Relaxed surfaces of Rb2HgCd2Te4 (Ibam)

Miller indices refer to the conventional cell with roughly a = 6.8 Å, b = 12.6 Å, c = 15.6 Å. A slab's termination, or an adsorbate's site, needn't be the most stable one. Unless it was free, the lattice is the bulk crystal's, which may come from another functional.

A (001) slab (8 Cd, 4 Hg, 8 Rb and 16 Te atoms), relaxed in r2SCAN+rVV10:
36
Lattice="6.6509 0 0 0 12.8124 0 0 0 31.1579" pbc="T T F"
Rb 1.492 1.434 8.648
Rb 1.833 7.84 8.648
Te 4.829 1.687 9.999
Te 1.453 4.672 10.025
Te 5.147 8.093 9.999
Te 1.872 11.078 10.025
Cd 3.335 3.541 11.725
Hg 6.555 6.373 11.743
Cd 6.642 9.948 11.725
Hg 3.421 12.78 11.743
Cd 6.572 2.929 11.824
Cd 3.404 9.335 11.824
Te 1.8 1.642 13.444
Te 1.526 8.048 13.444
Te 5.07 4.759 13.557
Te 4.906 11.165 13.557
Rb 1.737 4.83 15.541
Rb 1.588 11.236 15.541
Rb 5.063 1.576 15.617
Rb 4.914 7.982 15.617
Te 1.744 1.648 17.601
Te 1.581 8.054 17.601
Te 5.125 4.764 17.714
Te 4.851 11.17 17.714
Cd 3.247 3.477 19.334
Cd 0.079 9.884 19.334
Hg 3.229 0.033 19.415
Cd 0.009 2.865 19.433
Hg 0.096 6.439 19.415
Cd 3.316 9.271 19.433
Te 4.779 1.734 21.133
Te 5.198 8.14 21.133
Te 1.504 4.72 21.159
Te 1.822 11.126 21.159
Rb 4.818 4.973 22.51
Rb 5.159 11.379 22.51

A (001) slab (8 Cd, 4 Hg, 8 Rb and 16 Te atoms), relaxed in r2SCAN+rVV10 with the first 14 atoms held:
36
Lattice="6.6509 0 0 0 12.8124 0 0 0 29.0905" pbc="T T F"
Rb 5.08 1.566 13.512
Rb 1.755 4.841 13.512
Rb 4.896 7.972 13.512
Rb 1.57 11.247 13.512
Te 1.79 1.662 15.579
Te 5.116 4.744 15.579
Te 1.535 8.068 15.579
Te 4.861 11.15 15.579
Hg 3.325 0 17.326
Cd 0 2.913 17.326
Cd 3.325 3.494 17.326
Hg 0 6.406 17.326
Cd 3.325 9.319 17.326
Cd 0 9.9 17.326
Te 4.847 1.624 8.341
Te 1.521 4.782 8.341
Te 5.13 8.03 8.341
Te 1.804 11.188 8.341
Cd 0.146 2.828 9.853
Cd 3.471 3.578 9.853
Cd 3.179 9.234 9.853
Cd 6.505 9.984 9.853
Hg 3.325 0 10.013
Hg 0 6.406 10.013
Te 1.774 1.665 11.827
Te 5.099 4.741 11.827
Te 1.552 8.072 11.827
Te 4.877 11.147 11.827
Te 4.925 1.679 19.219
Te 1.6 4.727 19.219
Te 5.051 8.085 19.219
Te 1.725 11.133 19.219
Rb 1.613 1.526 20.589
Rb 4.938 4.88 20.589
Rb 1.713 7.932 20.589
Rb 5.038 11.287 20.589

A (011) slab (8 Cd, 4 Hg, 8 Rb and 16 Te atoms), relaxed in r2SCAN+rVV10 with the first 22 atoms held:
36
Lattice="6.6509 0 0 3.3255 9.9619 0 0 0 35.4103" pbc="T T F"
Cd 3.325 2.771 12.577
Te 8.186 4.913 12.742
Te 1.79 0.255 12.856
Cd 6.651 2.397 13.022
Rb 4.896 6.558 13.998
Te 4.861 2.931 15.103
Hg 3.325 0.524 15.252
Te 8.186 8.079 15.401
Rb 1.57 4.452 16.506
Cd 3.325 8.613 17.483
Te 1.79 0.793 17.648
Te 4.861 6.097 17.762
Cd 6.651 8.24 17.928
Rb 5.08 2.439 18.904
Te 8.441 8.773 20.009
Hg 3.325 6.367 20.158
Te 1.79 3.96 20.307
Rb 1.755 0.333 21.412
Cd 6.651 4.493 22.389
Te 4.861 6.636 22.554
Te 5.116 1.978 22.668
Cd 3.325 4.12 22.833
Te 1.866 4.305 7.856
Rb 1.821 0.918 9.188
Cd 4.009 4.716 9.488
Hg 7.211 5.253 10.017
Te 5.117 7.095 10.334
Te 5.145 2.237 10.483
Rb 8.4 8.59 11.726
Rb 8.227 8.263 23.684
Te 8.157 4.654 24.927
Te 4.86 9.757 25.076
Hg 6.09 1.638 25.393
Cd 2.642 2.175 25.922
Rb 4.83 5.973 26.223
Te 4.785 2.586 27.554

A (123) slab (16 Cd, 8 Hg, 16 Rb and 32 Te atoms), relaxed in r2SCAN+rVV10:
72
Lattice="10.5023 0 0 -3.6034 18.1138 0 0 0 28.1703" pbc="T T F"
Cd 0.466 14.572 8.305
Te 3.264 15.054 8.338
Te 6.153 1.492 8.485
Hg 3.442 1.346 8.59
Te 5.01 6.244 8.594
Cd 2.403 5.285 8.758
Te 4.451 10.767 8.804
Te 1.255 2.819 9.057
Rb 8.378 4.616 9.053
Te -0.247 12.069 9.105
Te -1.07 16.719 9.119
Rb 5.808 18.002 9.11
Te 0.615 7.375 9.168
Rb 7.736 9.132 9.182
Rb 6.78 13.684 9.21
Cd 3.178 8.393 9.533
Hg 2.504 12.591 9.786
Cd 1.933 17.017 9.799
Cd 6.101 1.931 11.282
Hg 5.281 6.311 11.42
Cd 4.676 10.614 11.69
Te 8.939 2.34 11.949
Te 8.057 6.796 12.047
Rb 0.196 9.818 12.237
Te 7.273 11.589 12.195
Te 6.422 16.036 12.158
Rb 0.99 5.341 12.449
Rb -0.626 14.421 12.353
Rb 1.938 0.96 12.461
Te 3.554 8.23 12.603
Te 1.795 17.468 12.553
Te 4.608 3.806 12.724
Te 2.731 12.691 12.651
Cd 5.319 13.623 13.08
Hg 4.533 17.965 13.152
Cd 7.435 4.239 13.371
Cd 8.223 7.261 14.799
Hg 7.521 11.648 15.019
Cd 6.736 15.99 15.09
Te 0.547 7.693 15.447
Te -1.179 16.922 15.519
Te 1.601 3.269 15.568
Te -0.243 12.145 15.617
Rb 4.165 6.159 15.721
Rb 3.217 10.539 15.71
Rb 2.178 15.192 15.818
Rb 4.96 1.681 15.934
Te 5.632 13.577 16.012
Te 4.781 18.024 15.975
Te 7.601 4.703 16.123
Te 6.719 9.16 16.221
Cd 0.48 0.886 16.48
Hg -0.126 5.189 16.75
Cd -0.945 9.568 16.888
Cd -0.381 12.596 18.371
Hg -0.952 17.022 18.385
Cd 1.977 3.107 18.637
Rb 7.922 2.367 18.989
Te 4.541 4.124 19.002
Rb 5.274 15.929 18.96
Rb 7.28 6.884 19.117
Te 3.9 8.68 19.113
Rb 6.247 11.612 19.061
Te 2.622 12.894 19.051
Te 1.799 17.544 19.065
Te 0.705 0.732 19.366
Cd 2.752 6.215 19.412
Te 0.145 5.255 19.576
Hg 1.713 10.153 19.58
Te -0.997 10.007 19.686
Te -1.712 14.559 19.832
Cd 1.086 15.041 19.865
